Relaxed point defects in Si7C (P-43m)

Each is one defect in a periodic cell, named by the atoms that it adds and removes. Nearby atoms may have rearranged, and its site needn't be the most stable one. Unless it was free, the lattice is the bulk crystal's, which may come from another functional.

One interstitial H atom (CHSi7), relaxed in r2SCAN with the lattice free:
9
Lattice="4.8344 -0.0001 0 4.8345 5.3626 0.1606 4.8345 0.1604 5.3627" pbc="T T T"
Si 5.81 1.186 1.067
Si 8.546 4.209 1.27
Si 2.382 0.118 2.599
Si 4.987 2.799 2.68
H 6.515 2.799 2.68
Si 8.546 1.389 4.09
Si 10.645 4.411 4.292
C 9.581 0.198 5.281
Si 7.217 2.879 5.361
